Relaxed crystal structures

Ba2LaWO6 (P21/c), relaxed in r2SCAN+U:
{"group": "P2_1/c", "cell": {"a": 6.122, "b": 6.054, "c": 10.57, "beta": 124.91}, "sites": [["Ba", "4e", 0.2543, 0.0171, 0.7532], ["La", "2a", 0, 0, 0], ["W", "2d", 0.5, 0, 0.5], ["O", "4e", 0.2126, 0.006, 0.2708], ["O", "4e", 0.282, 0.6951, 0.0282], ["O", "4e", 0.3292, 0.2393, 0.0305]]}

Li2WTcO6 (R3), relaxed in r2SCAN+U:
{"group": "R3", "cell": {"a": 5.147, "c": 14.166}, "sites": [["Li", "3a", 0, 0, 0.368], ["Li", "3a", 0, 0, 0.6399], ["Tc", "3a", 0, 0, 0.1536], ["W", "3a", 0, 0, 0.8442], ["O", "9b", 0.335, 0.0296, 0.2408], ["O", "9b", 0.6918, 0.9806, 0.755]]}

CoMn2WO6 (R3), relaxed in r2SCAN+U:
{"group": "R3", "cell": {"a": 5.248, "c": 14.181}, "sites": [["Mn", "3a", 0, 0, 0.358], ["Mn", "3a", 0, 0, 0.6385], ["Co", "3a", 0, 0, 0.1372], ["W", "3a", 0, 0, 0.848], ["O", "9b", 0.3395, 0.0411, 0.2465], ["O", "9b", 0.7132, 0.0042, 0.7565]]}

NiMn2WO6 (R3), relaxed in r2SCAN+U:
{"group": "R3", "cell": {"a": 5.204, "c": 14.273}, "sites": [["Mn", "3a", 0, 0, 0.359], ["Mn", "3a", 0, 0, 0.6376], ["Ni", "3a", 0, 0, 0.1491], ["W", "3a", 0, 0, 0.8442], ["O", "9b", 0.3368, 0.0385, 0.2439], ["O", "9b", 0.7062, -0.0044, 0.7552]]}

Mn2FeWO6 (P1), relaxed in r2SCAN+U:
{"group": "P1", "cell": {"a": 5.245, "b": 5.28, "c": 5.595, "alpha": 61.88, "beta": 89.42, "gamma": 60.59}, "sites": [["Mn", "1a", 0, 0, 0], ["Mn", "1a", 0.2818, 0.4434, 0.8422], ["Fe", "1a", 0.7807, 0.4485, 0.3459], ["W", "1a", 0.4936, 0.02, 0.4702], ["O", "1a", 0.1099, 0.4982, 0.2003], ["O", "1a", 0.232, 0.9244, 0.6698], ["O", "1a", 0.3849, 0.93, 0.1932], ["O", "1a", 0.5874, 0.1975, 0.6561], ["O", "1a", 0.6827, 0.2063, 0.1885], ["O", "1a", 0.8445, 0.5769, 0.669]]}

Co2MnWO6 (R3), relaxed in r2SCAN+U:
{"group": "R3", "cell": {"a": 5.213, "c": 13.976}, "sites": [["Co", "3a", 0, 0, 0.354], ["Mn", "3a", 0, 0, 0.6349], ["Co", "3a", 0, 0, 0.1344], ["W", "3a", 0, 0, 0.8459], ["O", "9b", 0.3365, 0.0449, 0.2469], ["O", "9b", 0.7149, 0.0148, 0.7548]]}

CoMn2WO6 (P-1), relaxed in r2SCAN+U:
{"group": "P-1", "cell": {"a": 6.143, "b": 6.195, "c": 6.121, "alpha": 90.74, "beta": 91.44, "gamma": 91.59}, "sites": [["W", "1a", 0, 0, 0], ["W", "1h", 0.5, 0.5, 0.5], ["Mn", "2i", 0.2493, 0.4386, 0.9428], ["Mn", "2i", 0.9437, 0.2492, 0.4385], ["Co", "2i", 0.4408, 0.9378, 0.2565], ["O", "2i", 0.4212, 0.5777, 0.2054], ["O", "2i", 0.2036, 0.4302, 0.5716], ["O", "2i", 0.5548, 0.2057, 0.4192], ["O", "2i", 0.2928, 0.0858, 0.934], ["O", "2i", 0.9553, 0.2932, 0.0921], ["O", "2i", 0.1054, 0.9477, 0.2942]]}

Mn3WO6 (R-3), relaxed in r2SCAN+U:
{"group": "R-3", "cell": {"a": 8.89, "c": 10.469}, "sites": [["Mn", "18f", 0.0392, 0.2685, 0.2103], ["W", "3a", 0, 0, 0], ["W", "3b", 0, 0, 0.5], ["O", "18f", 0.0194, 0.1817, 0.8893], ["O", "18f", 0.0253, 0.1928, 0.3995]]}

Li2RuWO6 (R3), relaxed in r2SCAN+U:
{"group": "R3", "cell": {"a": 5.074, "c": 13.433}, "sites": [["Li", "3a", 0, 0, 0.278], ["Li", "3a", 0, 0, 0.7793], ["Ru", "3a", 0, 0, 0.4942], ["W", "3a", 0, 0, 0.9949], ["O", "9b", 0.0464, 0.3334, 0.0727], ["O", "9b", 0.6573, 0.9487, 0.5753]]}

Li2RuWO6 (P1), relaxed in r2SCAN+U:
{"group": "P1", "cell": {"a": 4.973, "b": 5.049, "c": 5.591, "alpha": 64.09, "beta": 63.7, "gamma": 60.62}, "sites": [["Li", "1a", 0, 0, 0], ["Li", "1a", 0.278, 0.299, 0.1684], ["Ru", "1a", 0.4912, 0.5033, 0.5519], ["W", "1a", 0.7788, 0.7938, 0.6103], ["O", "1a", 0.0686, 0.7248, 0.7913], ["O", "1a", 0.1861, 0.6162, 0.349], ["O", "1a", 0.4188, 0.0852, 0.7884], ["O", "1a", 0.595, 0.8937, 0.325], ["O", "1a", 0.6947, 0.4262, 0.838], ["O", "1a", 0.86, 0.2246, 0.364]]}

Li2WTcO6 (R3), relaxed in r2SCAN+U:
{"group": "R3", "cell": {"a": 5.083, "c": 13.546}, "sites": [["Li", "3a", 0, 0, 0.278], ["Li", "3a", 0, 0, 0.7811], ["Tc", "3a", 0, 0, 0.495], ["W", "3a", 0, 0, 0.9954], ["O", "9b", 0.0426, 0.3318, 0.071], ["O", "9b", 0.6537, 0.9501, 0.5746]]}

Na2WTcO6 (P21/c), relaxed in r2SCAN+U:
{"group": "P2_1/n", "cell": {"a": 5.384, "b": 5.425, "c": 7.673, "beta": 90.03}, "sites": [["Na", "4e", 0.9979, 0.5258, 0.2499], ["Tc", "2a", 0, 0, 0], ["W", "2d", 0, 0, 0.5], ["O", "4e", 0.0584, 0.9885, 0.2542], ["O", "4e", 0.7032, 0.7863, 0.0301], ["O", "4e", 0.213, 0.7042, 0.9706]]}

Na2WTcO6 (P21/c), relaxed in HSE06:
{"group": "P2_1/n", "cell": {"a": 5.39, "b": 5.417, "c": 7.67, "beta": 90.02}, "sites": [["Na", "4e", 0.9991, 0.5198, 0.2499], ["Tc", "2a", 0, 0, 0], ["W", "2d", 0, 0, 0.5], ["O", "4e", 0.051, 0.9911, 0.2546], ["O", "4e", 0.7072, 0.782, 0.0262], ["O", "4e", 0.2176, 0.7079, 0.9745]]}
